Relaxed point defects in NbRhSn (F-43m)

Each is one defect in a periodic cell, named by the atoms that it adds and removes. Nearby atoms may have rearranged, and its site needn't be the most stable one. Unless it was free, the lattice is the bulk crystal's, which may come from another functional.

One interstitial H atom (HNb16Rh16Sn16, charge -1), relaxed in r2SCAN+rVV10:
49
Lattice="-6.1475 6.1475 -6.1475 6.1475 6.1475 -6.1475 -6.1475 -6.1475 -6.1475" pbc="T T T"
Sn -3.108 3.109 -15.396
Sn -6.139 6.14 -15.354
Nb -3.069 6.173 -15.362
Rh -7.687 1.532 -13.815
Rh -4.616 4.615 -13.819
Rh -1.534 7.686 -13.816
Sn -9.27 0.014 -12.282
Nb -6.166 0.003 -12.293
Sn -6.148 3.077 -12.285
Nb -3.073 3.076 -12.304
Sn -3.082 6.15 -12.286
Nb -0.009 6.165 -12.289
Sn 0 9.268 -12.294
Nb -0.108 0.086 -12.209
H -1.121 1.122 -11.174
Rh -7.687 -1.52 -10.764
Rh -4.613 1.532 -10.764
Rh -1.532 4.614 -10.767
Rh 1.52 7.687 -10.761
Rh 1.577 1.589 -10.707
Sn -3.108 -3.1 -9.187
Sn -6.148 0.01 -9.219
Nb -3.073 -0.007 -9.22
Nb -6.135 3.08 -9.215
Sn -3.054 3.055 -9.241
Nb 0.004 3.075 -9.221
Sn 3.104 3.106 -9.189
Nb -3.082 6.136 -9.212
Sn -0.009 6.15 -9.216
Nb -0.028 9.213 -9.215
Rh -4.616 -1.523 -7.681
Rh -1.532 1.53 -7.682
Rh -4.557 4.571 -7.725
Rh 1.523 4.615 -7.681
Rh 4.561 7.728 -7.728
Sn -6.139 -3.058 -6.156
Nb -3.082 3.084 -6.16
Sn 3.051 6.141 -6.155
Nb -3.069 -3.066 -6.123
Sn -3.082 0.01 -6.146
Nb -0.009 0.007 -6.131
Sn -0.009 3.08 -6.147
Nb 3.066 3.065 -6.125
Rh -1.533 -1.52 -4.61
Rh 1.52 1.535 -4.609
Rh 4.561 4.568 -4.568
Nb -3.081 0.023 -3.083
Nb -0.028 3.081 -3.083
Sn 0 0.002 -3.028

One interstitial H atom (HNb36Rh36Sn36, charge +1), relaxed in r2SCAN+rVV10:
109
Lattice="0 -6.1475 12.295 12.295 0 6.1475 -6.1475 12.295 0" pbc="T T T"
Nb -6.141 12.286 0.009
Rh 1.532 1.538 1.531
Rh -1.543 4.611 1.535
Sn 0.005 0.002 3.08
Nb 3.078 -0.002 3.072
Sn 6.146 0 3.072
Nb 0.002 3.07 3.075
Sn 3.072 3.07 3.071
Nb -3.075 6.149 3.08
Sn -0.002 6.146 3.072
Sn -3.071 9.223 3.074
Nb 0.001 9.216 3.07
Rh 1.545 -1.534 4.611
Rh -1.535 1.541 4.614
Rh 4.613 1.539 4.609
Rh 1.537 4.61 4.606
Rh -1.535 7.686 4.61
Rh 4.613 7.681 4.612
Rh 1.542 10.752 4.605
Nb 0.012 0.005 6.145
Sn 3.078 0.001 6.147
Nb 6.151 0 6.145
Sn 0.001 3.077 6.149
Nb 3.077 3.073 6.146
Sn 6.146 3.073 6.147
Nb 0.002 6.146 6.146
Sn 3.074 6.14 6.145
Sn -6.142 9.222 6.142
Nb -3.068 9.222 6.148
Sn 0.002 9.221 6.147
Nb 3.082 9.2 6.146
Sn 6.152 9.215 6.145
Sn 9.21 -0.064 6.211
Nb -3.07 3.078 6.153
Nb 9.207 3.112 6.187
Nb 6.15 6.145 6.152
Sn -3.074 6.152 6.15
Rh 4.617 -1.533 7.684
Rh 1.543 1.541 7.683
Rh 7.689 1.543 7.692
Rh -1.537 4.616 7.685
Rh 4.613 4.612 7.686
Rh -4.614 7.689 7.69
Rh 1.541 7.684 7.681
Rh 7.688 7.687 7.687
Rh 4.635 10.748 7.696
Nb 0.007 -3.066 9.212
Sn 3.078 -3.072 9.22
Sn 0.005 0.008 9.222
Nb 3.079 -0.001 9.22
Sn 6.15 0 9.222
Nb 9.23 0.001 9.239
Sn -3.075 3.084 9.223
Nb 0.003 3.076 9.219
Sn 3.075 3.073 9.22
Nb 6.149 3.076 9.225
Sn 9.221 3.076 9.236
Sn 0 6.149 9.22
Nb 3.077 6.143 9.218
Sn 6.149 6.147 9.221
Nb -3.074 6.15 9.224
Nb 0.005 9.219 9.221
Sn 3.076 9.219 9.216
Nb 6.158 9.217 9.226
Rh 1.533 -1.54 10.756
Rh 7.692 -1.535 10.759
Rh -1.537 1.543 10.756
Rh 4.613 1.539 10.758
Rh -4.616 4.619 10.76
Rh 1.537 4.61 10.754
Rh 7.684 4.616 10.765
Rh -1.535 7.687 10.758
Rh 4.613 7.687 10.757
Sn -0.012 -3.078 12.289
Nb 3.074 -3.077 12.292
Sn 6.15 -3.073 12.293
Nb 9.23 -3.076 12.278
Sn -3.072 0.013 12.295
Nb 0.001 -0.002 12.291
Sn 3.074 -0.004 12.291
Nb 6.151 -0.001 12.295
Sn 9.223 0.004 12.3
Nb -3.071 3.076 12.297
Sn 0 3.074 12.294
Nb 3.072 3.067 12.29
Sn 6.146 3.075 12.296
Sn -3.072 6.149 12.294
Nb 0.001 6.143 12.291
Sn 3.075 6.145 12.281
Nb 6.149 6.15 12.297
Rh 7.689 -4.613 13.824
Rh 4.612 -1.538 13.831
Rh 10.783 -1.521 13.821
Rh 1.536 1.532 13.826
Rh 7.686 1.544 13.836
Rh -1.536 4.612 13.83
Rh 4.604 4.612 13.834
Sn 9.21 -3.009 15.303
Nb 3.059 6.106 15.329
Nb 6.15 -3.078 15.369
Nb 3.076 -0.008 15.365
Sn 6.149 -0.002 15.366
Nb 9.228 0.018 15.37
Sn 3.074 3.056 15.365
Nb 6.148 3.072 15.372
Sn 6.135 6.154 15.373
H 9.054 -4.609 16.905
Rh 10.705 -4.609 16.905
Rh 7.689 -1.529 16.909
